Relaxed surfaces of Sb17Sc15S48 (P1)

Miller indices refer to the conventional cell with roughly a = 14.5 Å, b = 13.1 Å, c = 13.8 Å, alpha = 61.7°, beta = 58.3°, gamma = 90.0°. A slab's termination, or an adsorbate's site, needn't be the most stable one. Unless it was free, the lattice is the bulk crystal's, which may come from another functional.

A (001) slab (96 S, 34 Sb and 30 Sc atoms), relaxed in r2SCAN with the first 80 atoms held:
160
Lattice="13.0837 0 0 0.0124 14.4475 0 0 0 32.3013" pbc="T T F"
S 5.736 0.267 12.316
S 12.287 0.303 12.327
S 4.106 3.898 12.308
S 10.684 3.899 12.304
S 12.317 7.514 12.314
S 5.634 7.573 12.276
S 4.112 11.146 12.307
S 10.705 11.169 12.312
Sb 6.436 2.99 12.835
Sb 9.995 6.671 12.815
Sb 13.021 3.05 12.864
Sb 3.291 6.636 12.862
Sb 6.474 10.344 12.859
Sb 13.036 10.304 12.88
Sb 3.39 13.885 12.878
Sb 9.946 13.9 12.88
S 7.759 4.918 13.996
S 8.738 8.668 13.956
S 2.109 1.369 14.101
S 8.656 1.385 14.088
S 1.189 4.984 14.111
S 2.116 8.602 14.095
S 1.207 12.224 14.104
S 7.779 12.246 14.075
Sc 3.29 3.545 14.726
Sc 9.85 3.573 14.724
Sb 6.581 7.165 14.703
Sc 3.305 10.804 14.728
Sc 9.862 10.816 14.733
Sc 0.035 14.422 14.748
Sc 6.58 14.416 14.743
Sc 0.018 7.197 14.755
S 5.551 2.374 15.109
S 12.106 2.399 15.12
S 4.178 5.971 15.121
S 10.838 6.013 15.1
S 12.11 9.622 15.126
S 5.586 9.762 15.136
S 4.317 13.231 15.12
S 10.864 13.239 15.129
S 2.498 3.284 17.182
S 9.055 3.292 17.173
S 0.888 6.912 17.178
S 2.506 10.509 17.173
S 9.04 10.501 17.168
S 0.89 14.132 17.178
S 7.45 14.128 17.166
S 7.548 6.806 17.279
Sb 3.225 0.533 17.739
Sb 9.779 0.529 17.729
Sb 0.163 4.132 17.744
Sb 3.24 7.756 17.73
Sb 0.165 11.368 17.747
Sb 6.718 11.364 17.734
Sb 6.715 4.145 17.76
Sb 9.835 7.728 17.792
S 4.53 5.821 18.945
S 5.448 9.419 18.936
S 5.419 2.194 18.955
S 11.979 2.209 18.968
S 11.072 5.81 18.992
S 11.999 9.447 18.997
S 4.514 13.048 18.961
S 11.062 13.042 18.953
Sc 0.068 0.002 19.6
Sc 6.602 0.007 19.577
Sc 3.352 3.624 19.596
Sc 9.873 3.608 19.594
Sc 0.089 7.239 19.599
Sc 6.63 7.234 19.62
Sc 3.351 10.845 19.582
Sc 9.878 10.85 19.586
S 2.321 1.199 19.987
S 8.86 1.194 19.975
S 1.092 4.813 19.983
S 7.614 4.775 20.022
S 2.343 8.42 19.984
S 8.886 8.435 20.015
S 1.095 12.035 19.984
S 7.627 12.035 19.985
S 2.442 3.231 7.474
S 8.989 3.236 7.471
S 0.906 6.841 7.472
S 7.431 6.854 7.469
S 2.456 10.468 7.473
S 8.996 10.461 7.484
S 0.894 14.07 7.484
S 7.444 14.059 7.48
Sb 3.088 0.527 8.124
Sb 9.635 0.521 8.125
Sb 0.239 4.137 8.122
Sb 6.786 4.136 8.113
Sb 3.106 7.747 8.128
Sb 9.64 7.756 8.113
Sb 0.255 11.371 8.121
Sb 6.789 11.356 8.136
S 5.425 2.219 9.321
S 11.965 2.218 9.317
S 4.452 5.834 9.327
S 10.995 5.834 9.321
S 5.438 9.439 9.346
S 11.973 9.442 9.312
S 4.464 13.055 9.317
S 11.002 13.057 9.321
Sc 0.042 0.021 9.81
Sc 6.586 0.019 9.797
Sc 3.286 3.629 9.796
Sc 9.829 3.631 9.792
Sc 0.052 7.244 9.786
Sc 6.608 7.228 9.792
Sc 3.294 10.858 9.794
Sc 9.848 10.852 9.805
S 2.284 1.195 10.383
S 8.824 1.197 10.381
S 1.048 4.806 10.381
S 7.587 4.8 10.374
S 2.284 8.426 10.378
S 8.842 8.413 10.377
S 1.056 12.031 10.387
S 7.605 12.031 10.392
S 5.68 0.432 22.005
S 10.7 3.991 22.029
S 4.323 4.105 22
S 12.237 7.499 22.015
S 5.691 7.675 22.032
S 4.273 11.261 21.986
S 10.759 11.257 22.013
S 12.256 0.359 22.222
Sb 3.355 14.096 22.539
Sb 6.608 3.213 22.64
Sb 0.01 10.3 22.558
Sb 6.574 10.382 22.628
Sb 0.04 3.153 22.74
Sb 9.88 6.703 22.673
Sb 3.344 6.817 22.675
Sb 9.763 13.978 22.695
S 2.213 1.629 23.786
S 1.227 12.147 23.809
S 1.288 5.077 24.024
S 7.77 5.1 24.015
S 2.118 8.695 23.974
S 8.658 8.66 24.023
S 7.785 12.33 23.997
S 8.636 1.426 24.053
Sc 9.983 10.799 24.248
Sc 3.454 10.901 24.226
Sc 6.393 0.058 24.292
Sc 9.964 3.633 24.283
Sc 3.519 3.717 24.258
Sc 13.007 7.231 24.277
Sc 6.463 7.306 24.296
Sb 12.992 14.352 24.554
S 12.109 9.616 24.826
S 4.25 13.325 24.834
S 5.595 2.463 24.885
S 10.874 6.028 24.895
S 4.344 6.112 24.909
S 5.581 9.708 24.872
S 10.724 13.236 24.937
S 12.11 2.565 24.957

A (001) slab (96 S, 34 Sb and 30 Sc atoms), relaxed in r2SCAN with the first 80 atoms held:
160
Lattice="13.0837 0 0 0.0124 14.4475 0 0 0 32.3624" pbc="T T F"
S 9.055 3.292 12.348
S 2.506 10.509 12.348
S 9.04 10.501 12.343
S 7.45 14.128 12.34
S 2.498 3.284 12.356
S 0.888 6.912 12.352
S 0.89 14.132 12.352
S 7.548 6.806 12.453
Sb 3.225 0.533 12.913
Sb 9.779 0.529 12.903
Sb 0.163 4.132 12.919
Sb 6.715 4.145 12.934
Sb 3.24 7.756 12.904
Sb 0.165 11.368 12.921
Sb 6.718 11.364 12.908
Sb 9.835 7.728 12.967
S 5.419 2.194 14.129
S 11.979 2.209 14.142
S 4.53 5.821 14.12
S 5.448 9.419 14.111
S 4.514 13.048 14.135
S 11.062 13.042 14.128
S 11.072 5.81 14.166
S 11.999 9.447 14.171
Sc 0.068 0.002 14.774
Sc 6.602 0.007 14.751
Sc 3.352 3.624 14.77
Sc 9.873 3.608 14.768
Sc 0.089 7.239 14.773
Sc 6.63 7.234 14.795
Sc 3.351 10.845 14.756
Sc 9.878 10.85 14.76
S 8.86 1.194 15.149
S 2.321 1.199 15.162
S 1.092 4.813 15.157
S 7.614 4.775 15.197
S 2.343 8.42 15.158
S 8.886 8.435 15.189
S 1.095 12.035 15.158
S 7.627 12.035 15.16
S 5.808 0.279 17.205
S 12.209 0.338 17.166
S 4.196 3.933 17.202
S 10.686 3.911 17.197
S 5.79 7.515 17.218
S 12.322 7.479 17.206
S 4.187 11.112 17.194
S 10.693 11.11 17.198
Sb 13.049 3.108 17.749
Sb 13.022 10.202 17.726
Sb 3.498 13.883 17.705
Sb 6.527 3.069 17.77
Sb 9.964 6.65 17.768
Sb 3.436 6.665 17.77
Sb 6.524 10.263 17.754
Sb 9.878 13.848 17.752
S 2.229 1.433 18.846
S 1.262 12.13 18.886
S 8.69 1.366 18.985
S 1.27 5.011 18.965
S 7.782 4.989 18.994
S 2.159 8.597 18.978
S 8.696 8.581 18.991
S 7.776 12.197 19.001
Sc 3.353 3.581 19.623
Sc 9.88 3.569 19.618
Sc 0.07 7.181 19.633
Sc 6.61 7.187 19.638
Sc 3.353 10.785 19.614
Sc 9.877 10.757 19.616
Sb 0.084 14.377 19.593
Sc 6.605 14.409 19.645
S 5.601 2.387 20.016
S 12.16 2.527 20.026
S 4.355 6.004 20.019
S 10.891 5.996 20.01
S 5.609 9.611 20.01
S 12.138 9.587 19.999
S 4.341 13.225 19.99
S 10.765 13.184 20.012
S 5.717 0.334 7.493
S 12.263 0.385 7.524
S 4.061 3.843 7.459
S 10.731 3.933 7.492
S 5.672 7.548 7.488
S 12.406 7.489 7.463
S 4.157 11.244 7.494
S 10.719 11.188 7.507
Sb 6.245 2.926 8.038
Sb 10.216 6.547 8.002
Sb 3.408 6.653 8.135
Sb 12.919 10.3 8.137
Sb 6.39 10.389 8.144
Sb 3.473 13.886 8.148
Sb 12.967 3.027 8.178
Sb 10.059 13.931 8.155
S 7.751 4.955 9.128
S 8.741 8.637 9.122
S 8.7 1.378 9.333
S 2.182 8.584 9.348
S 1.184 12.211 9.341
S 7.746 12.237 9.325
S 2.115 1.363 9.378
S 1.221 4.974 9.392
Sb 6.683 7.158 9.735
Sc 3.331 3.535 9.831
Sc 9.864 3.575 9.833
Sc 0.034 7.178 9.836
Sc 3.325 10.805 9.823
Sc 9.874 10.789 9.83
Sc 6.575 14.425 9.848
Sc 0.015 14.403 9.857
S 5.575 2.387 10.382
S 12.097 2.406 10.424
S 4.259 5.965 10.363
S 10.863 6.013 10.355
S 12.106 9.599 10.385
S 5.583 9.728 10.401
S 4.322 13.248 10.397
S 10.864 13.225 10.41
S 2.485 3.134 22.077
S 9.019 3.144 22.074
S 1.028 6.809 22.059
S 7.558 6.778 22.072
S 2.533 10.398 22.098
S 9.012 10.397 22.081
S 7.538 14.044 22.091
S 1.178 13.895 22.208
Sb 9.897 0.437 22.717
Sb 0.166 4.013 22.714
Sb 9.898 7.635 22.736
Sb 3.363 7.672 22.713
Sb 6.662 4.027 22.795
Sb 0.16 11.26 22.823
Sb 6.693 11.263 22.774
Sb 3.419 0.368 22.873
S 12.03 2.091 24.019
S 4.603 5.715 24.06
S 11.134 5.725 24.053
S 5.48 9.336 24.093
S 12.002 9.32 24.103
S 11.175 12.932 24.058
S 5.49 2.138 24.182
S 4.624 12.935 24.207
Sc 3.269 3.549 24.338
Sc 9.836 3.538 24.313
Sc 0.248 7.143 24.323
Sc 6.791 7.149 24.335
Sc 9.831 10.76 24.33
Sc 3.287 10.742 24.37
Sc 0.301 14.355 24.393
Sc 6.822 14.393 24.374
S 1.144 4.758 24.94
S 2.384 8.349 24.946
S 8.91 8.369 24.948
S 8.955 1.142 24.956
S 2.38 1.172 25.032
S 7.722 4.77 24.957
S 1.152 11.927 25.041
S 7.723 11.99 24.964

A (201) slab (96 S, 34 Sb and 30 Sc atoms), relaxed in r2SCAN with the first 64 atoms held:
160
Lattice="13.0837 0 0 0.0775 19.4315 0 0 0 28.5916" pbc="T T F"
Sb 0.131 2.99 11.974
Sb 6.662 3.004 11.969
Sb 0.163 12.717 11.981
Sb 6.715 12.732 11.968
S 4.106 7.281 12.222
S 10.684 7.277 12.221
S 4.196 17 12.175
S 10.686 16.995 12.198
Sc 3.292 4.843 12.485
Sc 9.848 4.839 12.49
Sc 9.85 9.697 12.545
Sc 3.352 14.569 12.487
Sc 9.873 14.567 12.504
Sc 3.353 19.422 12.525
Sc 9.88 19.417 12.537
Sc 3.29 9.699 12.572
S 2.453 2.426 12.837
S 9.002 2.431 12.829
S 9.055 12.147 12.822
S 2.498 12.156 12.83
Sb 13.049 17.549 12.999
Sb 6.527 17.569 13.039
Sb 6.436 7.809 13.129
Sb 13.021 7.837 13.069
S 12.083 0.394 13.578
S 5.524 0.385 13.719
S 5.551 10.084 13.742
S 12.106 10.094 13.718
S 11.945 4.195 13.916
S 5.412 4.256 13.889
S 5.419 13.93 13.918
S 11.979 13.943 13.903
S 2.109 9.077 14.749
S 8.656 9.064 14.733
S 2.229 18.648 14.674
S 8.69 18.786 14.74
S 8.84 5.244 14.915
S 2.299 5.275 14.9
S 2.321 14.964 14.911
S 8.86 14.951 14.917
Sb 9.737 2.991 15.582
Sb 3.249 3.054 15.609
Sb 3.225 12.715 15.58
Sb 9.779 12.706 15.585
S 12.287 7.305 15.817
S 5.808 17.007 15.83
S 12.209 16.968 15.771
S 5.736 7.293 15.853
Sc 6.515 0.017 16.144
Sc 0.043 4.882 16.101
Sc 6.586 4.86 16.096
Sc 6.567 9.72 16.148
Sc 13.107 9.725 16.142
Sc 0.068 14.577 16.11
Sc 6.602 14.554 16.105
Sb 13.156 19.397 16.176
S 7.385 2.44 16.426
S 7.438 12.144 16.433
S 0.877 12.156 16.43
S 0.961 2.541 16.532
Sb 3.378 7.856 16.682
Sb 9.933 7.858 16.667
Sb 3.485 17.508 16.672
Sb 9.865 17.555 16.707
S 8.84 8.97 7.457
S 2.166 19.018 7.545
S 2.03 5.298 7.617
S 8.589 5.283 7.638
S 2.083 9.292 7.593
S 8.614 15.323 7.63
S 8.718 19.039 7.568
S 2.117 15.011 7.654
S 5.678 17.138 8.203
S 12.245 17.102 8.23
Sb 9.485 3.137 8.318
Sb 2.934 3.159 8.3
S 5.609 7.26 8.314
S 12.247 7.35 8.285
Sb 9.561 13.189 8.252
Sb 2.989 12.848 8.358
Sb 6.809 9.436 8.737
Sc 0.121 9.611 9.04
Sc 0.186 19.285 9.009
Sc 6.721 19.291 9.011
S 0.682 2.52 9.093
S 7.225 2.511 9.102
Sc 0.074 5.075 9.072
Sc 6.616 5.058 9.088
S 0.694 12.272 9.097
S 7.41 12.479 9.129
Sc 0.121 14.869 9.067
Sc 6.673 14.936 9.107
Sb 3.406 17.728 9.197
Sb 9.955 17.727 9.211
Sb 10.022 7.833 9.32
Sb 3.264 8.068 9.342
S 4.361 0.43 10.133
S 10.919 0.434 10.141
S 10.9 10.075 10.13
S 4.335 4.218 10.187
S 10.882 4.238 10.185
S 4.411 13.958 10.203
S 10.943 14.044 10.188
S 4.207 10.174 10.26
S 7.701 9.024 11.108
S 1.269 18.754 11.144
S 1.168 9.065 11.192
S 7.787 18.778 11.164
S 1.005 5.29 11.369
S 7.56 5.287 11.373
S 1.054 15.006 11.377
S 7.576 15.058 11.442
S 4.199 0.41 17.262
S 10.62 0.428 17.316
S 4.269 10.148 17.273
S 10.806 10.153 17.264
S 11.022 4.214 17.461
S 4.477 4.285 17.474
S 4.497 13.948 17.461
S 11.041 13.941 17.467
S 1.097 5.333 18.532
S 7.657 5.295 18.484
S 1.048 9.117 18.455
S 7.586 9.114 18.464
S 1.142 14.997 18.496
S 7.68 14.997 18.492
S 7.595 18.836 18.471
S 1.044 18.768 18.629
Sb 0.075 3.188 19.427
Sb 6.606 3.177 19.419
Sb 0.096 12.871 19.406
Sb 6.639 12.867 19.413
Sc 3.241 0.281 19.571
Sc 9.749 0.277 19.631
Sc 9.938 4.734 19.607
Sc 3.391 4.751 19.631
S 3.921 7.435 19.583
S 10.472 7.42 19.552
Sc 3.292 10.013 19.564
Sc 9.835 10.006 19.559
Sc 3.424 14.44 19.615
Sc 9.965 14.443 19.618
S 3.965 17.125 19.571
S 10.454 17.129 19.63
Sb 12.721 8.068 20.341
S 2.368 2.561 20.392
S 8.874 2.569 20.412
Sb 6.174 8.089 20.359
S 2.384 12.258 20.392
S 8.925 12.256 20.391
Sb 6.208 17.777 20.36
Sb 12.671 17.799 20.499
S 5.218 0.491 21.016
S 5.273 10.237 21.007
S 11.813 10.215 20.999
S 11.692 0.516 21.114
S 5.382 4.48 21.072
S 11.901 4.464 21.082
S 5.407 14.156 21.069
S 11.946 14.153 21.068
